Relaxed surfaces of Co2GeSe (Pmn21)

Miller indices refer to the conventional cell with roughly a = 3.5 Å, b = 5.2 Å, c = 6.0 Å. A slab's termination, or an adsorbate's site, needn't be the most stable one. Unless it was free, the lattice is the bulk crystal's, which may come from another functional.

A (011) slab (24 Co, 12 Ge and 12 Se atoms), relaxed in r2SCAN+rVV10 with the first 20 atoms held:
48
Lattice="3.4707 0 0 0 15.8465 0 0 0 24.9606" pbc="T T F"
Ge 0 6.682 10.056
Ge 0 14.606 10.056
Se 1.735 4.488 10.957
Se 1.735 12.411 10.957
Ge 1.735 1.226 11.684
Co 0 2.854 11.681
Co 1.735 6.818 11.679
Ge 1.735 9.149 11.684
Co 0 10.777 11.681
Co 1.735 14.741 11.679
Co 0 0.61 13.242
Co 0 8.534 13.242
Co 1.735 4.558 13.257
Co 1.735 12.482 13.257
Se 0 6.236 13.369
Se 0 14.159 13.369
Ge 0 3.058 14.003
Ge 0 10.982 14.003
Se 1.735 0.864 14.904
Se 1.735 8.788 14.904
Se 1.735 0.182 7
Se 1.735 8.105 7
Ge 1.735 4.879 7.634
Ge 1.735 12.802 7.634
Co 0 6.616 7.774
Co 0 14.539 7.774
Co 1.735 2.519 7.908
Co 1.735 10.442 7.908
Co 0 4.256 9.202
Co 0 12.179 9.202
Co 1.735 0.238 9.336
Co 1.735 8.161 9.336
Se 0 1.93 9.454
Se 0 9.854 9.454
Co 0 7.177 15.585
Co 0 15.1 15.585
Co 1.735 3.15 15.657
Ge 1.735 5.511 15.676
Co 1.735 11.073 15.657
Ge 1.735 13.434 15.676
Co 0 4.866 17.116
Co 0 12.79 17.116
Co 1.735 0.891 17.191
Co 1.735 8.814 17.191
Se 0 2.596 17.482
Se 0 10.519 17.482
Ge 0 7.153 17.926
Ge 0 15.076 17.926

A (011) slab (48 Co, 24 Ge and 24 Se atoms), relaxed in r2SCAN+rVV10 with the first 36 atoms held:
96
Lattice="6.9413 0 0 0 15.8465 0 0 0 25.8616" pbc="T T F"
Ge 0 2.383 10.957
Ge 3.471 2.383 10.957
Ge 0 10.306 10.957
Ge 3.471 10.306 10.957
Se 1.735 0.189 11.858
Se 5.206 0.189 11.858
Se 1.735 8.112 11.858
Se 5.206 8.112 11.858
Co 1.735 2.519 12.58
Co 5.206 2.519 12.58
Ge 1.735 4.85 12.585
Ge 5.206 4.85 12.585
Co 0 6.478 12.582
Co 3.471 6.478 12.582
Co 1.735 10.442 12.58
Co 5.206 10.442 12.58
Ge 1.735 12.773 12.585
Ge 5.206 12.773 12.585
Co 0 14.401 12.582
Co 3.471 14.401 12.582
Co 0 4.234 14.143
Co 3.471 4.234 14.143
Co 0 12.158 14.143
Co 3.471 12.158 14.143
Co 1.735 0.259 14.158
Co 5.206 0.259 14.158
Co 1.735 8.182 14.158
Co 5.206 8.182 14.158
Se 0 1.937 14.27
Se 3.471 1.937 14.27
Se 0 9.86 14.27
Se 3.471 9.86 14.27
Ge 0 6.682 14.904
Ge 3.471 6.682 14.904
Ge 0 14.606 14.904
Ge 3.471 14.606 14.904
Ge 0 7.413 7.358
Ge 0 15.336 7.358
Se 1.744 3.718 7.882
Se 5.197 3.718 7.882
Se 1.744 11.642 7.882
Se 5.197 11.642 7.882
Ge 1.835 0.644 8.606
Ge 5.106 0.644 8.606
Ge 1.835 8.568 8.606
Ge 5.106 8.568 8.606
Co 0 2.204 8.655
Co 3.471 2.279 8.709
Co 1.593 6.101 8.728
Co 5.348 6.101 8.728
Co 0 10.127 8.655
Co 3.471 10.202 8.709
Co 1.593 14.024 8.728
Co 5.348 14.024 8.728
Co 0 7.862 10.145
Co 0 15.785 10.145
Co 1.731 3.87 10.213
Co 5.21 3.87 10.213
Co 3.471 7.833 10.185
Co 1.731 11.793 10.213
Co 5.21 11.793 10.213
Co 3.471 15.756 10.185
Se 3.471 5.552 10.272
Se 3.471 13.476 10.272
Se 0 5.51 10.394
Se 0 13.434 10.394
Se 1.794 4.487 15.833
Se 5.147 4.487 15.833
Se 1.794 12.41 15.833
Se 5.147 12.41 15.833
Co 0 2.856 16.434
Co 0 10.779 16.434
Co 3.471 2.849 16.457
Co 3.471 10.773 16.457
Co 1.91 6.787 16.599
Co 5.031 6.787 16.599
Co 1.91 14.711 16.599
Co 5.031 14.711 16.599
Ge 1.581 1.179 16.653
Ge 5.36 1.179 16.653
Ge 1.581 9.103 16.653
Ge 5.36 9.103 16.653
Co 0 5.676 17.368
Co 0 13.599 17.368
Co 3.471 0.576 17.729
Co 3.471 8.499 17.729
Co 2.226 4.468 18.161
Co 4.716 4.468 18.161
Co 2.226 12.391 18.161
Co 4.716 12.391 18.161
Se 3.471 6.429 18.549
Se 3.471 14.353 18.549
Ge 3.471 2.536 18.833
Se 0 3.673 18.767
Ge 3.471 10.46 18.833
Se 0 11.597 18.767

A (101) slab (32 Co, 16 Ge and 16 Se atoms), relaxed in r2SCAN+rVV10 with the first 24 atoms held:
64
Lattice="6.7905 0 0 0 10.7169 0 0 0 24.9755" pbc="T T F"
Co 4.216 1.329 10.815
Co 0.821 4.029 10.815
Co 4.216 6.688 10.815
Co 0.821 9.387 10.815
Co 1.334 1.338 11.12
Co 4.729 4.02 11.12
Co 1.334 6.696 11.12
Co 4.729 9.379 11.12
Ge 6.208 0.234 11.999
Ge 2.813 5.124 11.999
Ge 6.208 5.593 11.999
Ge 2.813 10.482 11.999
Se 4.456 2.382 12.976
Se 1.061 2.976 12.976
Se 4.456 7.741 12.976
Se 1.061 8.335 12.976
Co 2.442 1.329 13.798
Co 5.837 4.029 13.798
Co 2.442 6.688 13.798
Co 5.837 9.387 13.798
Co 6.35 1.338 14.103
Co 2.955 4.02 14.103
Co 6.35 6.696 14.103
Co 2.955 9.379 14.103
Se 1.156 2.316 6.915
Se 4.552 3.042 6.915
Se 1.156 7.675 6.915
Se 4.552 8.401 6.915
Co 5.925 1.366 7.947
Co 2.53 3.992 7.947
Co 5.925 6.725 7.947
Co 2.53 9.351 7.947
Co 3.135 1.403 8.108
Co 6.531 3.955 8.108
Co 3.135 6.761 8.108
Co 6.531 9.314 8.108
Ge 1.148 0.286 8.912
Ge 4.543 5.073 8.912
Ge 1.148 5.644 8.912
Ge 4.543 10.431 8.912
Se 6.199 2.4 10.045
Se 2.803 2.959 10.045
Se 6.199 7.758 10.045
Se 2.803 8.317 10.045
Ge 4.44 0.201 14.933
Ge 1.045 5.158 14.933
Ge 4.44 5.559 14.933
Ge 1.045 10.516 14.933
Se 2.709 2.383 16.085
Se 6.104 2.975 16.085
Se 2.709 7.741 16.085
Se 6.104 8.334 16.085
Co 0.664 1.266 16.808
Co 4.06 4.092 16.808
Co 0.664 6.625 16.808
Co 4.06 9.451 16.808
Co 4.679 1.312 16.907
Co 1.283 4.046 16.907
Co 4.679 6.671 16.907
Co 1.283 9.405 16.907
Ge 2.673 0.3 17.91
Ge 6.069 5.058 17.91
Ge 2.673 5.659 17.91
Ge 6.069 10.417 17.91

A (120) slab (40 Co, 20 Ge and 20 Se atoms), relaxed in r2SCAN+rVV10:
80
Lattice="5.8365 0 0 0 17.538 0 0 0 24.0342" pbc="T T F"
Se 2.287 0.059 6.855
Se 2.287 8.828 6.855
Ge 0.664 4.304 7.096
Ge 0.664 13.073 7.096
Co 1.132 6.697 7.376
Co 1.132 15.466 7.376
Co 1.778 2.234 7.492
Co 1.778 11.003 7.492
Co 3.934 1.029 8.294
Ge 3.641 3.387 8.32
Co 3.934 9.798 8.294
Ge 3.641 12.156 8.32
Co 4.815 5.427 8.367
Co 4.815 14.196 8.367
Se 5.293 7.827 8.5
Se 5.293 16.596 8.5
Se 2.531 6.009 9.072
Se 2.531 14.778 9.072
Ge 0.34 1.772 9.178
Ge 0.34 10.541 9.178
Co 1.688 8.585 9.269
Co 1.688 17.354 9.269
Co 1.145 4.097 9.46
Co 1.145 12.866 9.46
Co 4.604 2.709 10.515
Co 4.065 7.082 10.46
Co 4.604 11.478 10.515
Co 4.065 15.851 10.46
Ge 3.417 0.648 10.604
Ge 3.417 9.417 10.604
Se 5.368 5.088 10.736
Se 5.368 13.857 10.736
Se 2.452 3.332 11.219
Ge 0.536 7.799 11.241
Se 2.452 12.101 11.219
Ge 0.536 16.568 11.241
Co 1.102 1.354 11.458
Co 1.727 5.747 11.499
Co 1.102 10.123 11.458
Co 1.727 14.516 11.499
Co 4.645 8.724 12.535
Co 4.645 17.493 12.535
Co 4.02 4.348 12.576
Co 4.02 13.117 12.576
Se 5.37 2.37 12.815
Ge 3.454 6.672 12.793
Se 5.37 11.139 12.815
Ge 3.454 15.441 12.793
Se 2.45 0.615 13.298
Se 2.45 9.384 13.298
Ge 0.498 5.055 13.43
Ge 0.498 13.824 13.43
Co 1.686 2.994 13.519
Co 1.686 11.763 13.519
Co 1.147 7.389 13.574
Co 1.147 16.158 13.574
Co 4.064 1.605 14.574
Co 4.064 10.374 14.574
Co 4.606 5.886 14.765
Co 4.606 14.655 14.765
Ge 3.258 3.93 14.856
Ge 3.258 12.699 14.856
Se 5.449 8.462 14.962
Se 5.449 17.231 14.962
Se 2.375 6.644 15.534
Se 2.375 15.413 15.534
Co 1.897 0.275 15.667
Ge 0.723 2.315 15.714
Co 1.016 4.673 15.74
Co 1.897 9.044 15.667
Ge 0.723 11.084 15.714
Co 1.016 13.442 15.74
Co 4.697 3.469 16.542
Co 4.697 12.238 16.542
Co 4.05 7.774 16.658
Co 4.05 16.543 16.658
Ge 3.582 1.399 16.938
Ge 3.582 10.168 16.938
Se 5.205 5.643 17.179
Se 5.205 14.412 17.179

A (012) slab (48 Co, 24 Ge and 24 Se atoms, net moment 1.1 μB), relaxed in r2SCAN+rVV10 with the first 36 atoms held:
96
Lattice="6.9413 0 0 0 12.2032 0 0 0 28.8688" pbc="T T F"
Co 0 9.663 11.607
Co 3.471 9.663 11.607
Co 1.735 3.839 12.136
Co 5.206 3.839 12.136
Co 1.735 1.19 12.899
Co 5.206 1.19 12.899
Ge 1.735 6.043 12.895
Ge 5.206 6.043 12.895
Ge 0 11.733 13.119
Ge 3.471 11.733 13.119
Se 1.735 9.365 13.262
Se 5.206 9.365 13.262
Co 0 7.585 13.419
Co 3.471 7.585 13.419
Se 0 2.742 13.546
Se 3.471 2.742 13.546
Co 0 4.957 14.17
Co 3.471 4.957 14.17
Co 1.735 11.337 14.699
Co 5.206 11.337 14.699
Ge 1.735 1.337 15.458
Ge 5.206 1.337 15.458
Co 1.735 8.688 15.461
Co 5.206 8.688 15.461
Ge 0 7.027 15.682
Ge 3.471 7.027 15.682
Se 1.735 4.66 15.825
Se 5.206 4.66 15.825
Co 0 2.879 15.981
Co 3.471 2.879 15.981
Se 0 10.239 16.109
Se 3.471 10.239 16.109
Co 0 0.251 16.733
Co 3.471 0.251 16.733
Co 1.735 6.631 17.261
Co 5.206 6.631 17.261
Se 3.471 11.8 6.43
Co 2.122 1.02 7.692
Co 4.821 1.02 7.692
Ge 1.759 3.371 7.781
Ge 5.182 3.37 7.783
Ge 0.001 9.411 7.825
Se 1.697 6.471 8.032
Se 5.244 6.472 8.033
Co 2.043 10.7 7.982
Co 4.901 10.699 7.981
Se 0.001 12.194 8.319
Co 0 4.841 8.414
Co 3.471 4.928 8.439
Ge 3.472 8.99 8.505
Co 0.001 2.232 8.997
Co 3.47 2.343 9.139
Co 1.465 8.548 9.516
Co 5.48 8.549 9.512
Co 1.741 5.927 10.322
Co 5.2 5.929 10.323
Ge 1.725 10.777 10.337
Ge 5.217 10.776 10.336
Ge -0.001 4.254 10.589
Ge 3.471 4.292 10.613
Se 1.74 1.85 10.677
Se 5.202 1.85 10.677
Co 3.471 0.064 10.82
Co -0.001 0.108 10.852
Se -0.001 7.399 10.988
Se 3.47 7.427 11.001
Co 1.796 3.937 18.03
Co 5.264 4.014 18.034
Ge 6.887 2.271 18.149
Ge 1.715 8.843 18.083
Ge 5.188 8.824 18.118
Ge 3.567 2.281 18.193
Se 1.719 12.106 18.391
Se 5.199 12.126 18.409
Co 3.462 10.384 18.517
Co 6.92 10.397 18.528
Se 3.497 5.603 18.729
Se 6.939 5.76 18.682
Co 3.374 7.837 19.506
Co 0.031 7.93 19.594
Co 1.401 1.751 19.943
Co 0.345 3.835 19.948
Co 5.36 1.906 19.951
Co 3.014 3.49 20.202
Co 1.842 11.553 20.599
Co 5.018 11.588 20.614
Ge 3.417 9.87 20.823
Ge 6.908 10.095 20.878
Ge 5.223 3.976 21.022
Co 3.748 5.781 21.183
Co 6.606 5.87 21.202
Se 3.387 1.205 21.35
Se 5.134 7.672 21.333
Se 1.73 7.311 21.432
Se 6.86 0.677 21.526
Ge 1.666 4.683 21.74

A (010) slab (24 Co, 12 Ge and 12 Se atoms, net moment 2.7 μB), relaxed in r2SCAN+rVV10 with the first 18 atoms held:
48
Lattice="6.7905 0 0 1.4688 8.9493 0 0 0 25.3313" pbc="T T F"
Co 0.973 0.579 11.316
Co 4.881 0.884 11.324
Co 5.99 3.562 11.316
Co 3.108 3.867 11.324
Co 4.216 6.545 11.316
Co 1.334 6.85 11.324
Se 1.213 2.74 12.368
Se 6.23 5.723 12.368
Se 4.456 8.707 12.368
Se 4.608 2.74 12.963
Se 2.834 5.723 12.963
Se 7.851 8.707 12.963
Co 4.368 0.579 14.015
Co 1.486 0.884 14.007
Co 2.595 3.562 14.015
Co 6.503 3.867 14.007
Co 7.611 6.545 14.015
Co 4.729 6.85 14.007
Se 4.56 8.682 7.046
Se 1.071 2.718 7.199
Se 2.967 5.683 7.548
Se 7.875 8.696 7.599
Co 1.649 0.779 8.57
Co 7.724 6.523 8.598
Co 4.416 0.487 8.697
Co 2.537 3.623 8.681
Co 6.542 3.819 8.734
Co 4.594 7.055 8.676
Ge 6.319 1.686 9.63
Ge 4.551 4.786 9.586
Ge 2.714 7.726 9.747
Ge 3.046 1.802 10.155
Ge 1.183 4.754 10.239
Ge 6.217 7.695 10.206
Ge 4.557 4.703 15.051
Co 7.631 8.581 15.349
Ge 6.533 1.954 15.408
Ge 2.766 1.73 15.612
Ge 1.253 4.295 15.908
Co 6.707 6.202 16.056
Ge 2.214 6.923 16.165
Ge 5.42 8.237 16.19
Co 3.31 3.652 16.621
Co 4.707 1.418 16.662
Co 4.334 6.283 16.742
Co 5.893 3.82 16.773
Se 6.071 5.685 18.205
Se 4.523 2.855 18.37

A (010) slab (16 Co, 8 Ge and 8 Se atoms), relaxed in r2SCAN+rVV10:
32
Lattice="5.8365 0 0 0 6.9413 0 0 0 25.3313" pbc="T T F"
Se 2.428 5.311 7.153
Se 5.387 3.407 7.573
Co 1.76 3.54 8.637
Co 3.935 1.882 8.684
Co 4.059 5.082 8.731
Co 1.839 6.842 8.757
Ge 0.48 1.701 9.608
Ge 0.401 5.265 9.708
Ge 3.578 0.006 10.197
Ge 3.41 3.492 10.321
Co 1.115 3.48 11.307
Co 4.684 1.758 11.361
Co 4.637 5.202 11.402
Co 1.156 6.934 11.361
Se 2.454 1.74 12.342
Se 2.439 5.203 12.372
Se 5.357 0.002 12.962
Se 5.373 3.466 12.991
Co 1.719 0.004 13.931
Co 4.034 1.725 14.026
Co 1.766 3.447 13.973
Co 4.074 5.212 13.972
Ge 0.492 1.713 15.012
Ge 0.66 5.2 15.137
Ge 3.319 6.882 15.625
Ge 3.399 3.504 15.724
Co 1.141 0.124 16.603
Co 1.017 3.323 16.649
Co 4.758 5.305 16.577
Co 4.679 1.666 16.696
Se 2.469 1.799 17.761
Se 5.347 6.835 18.181
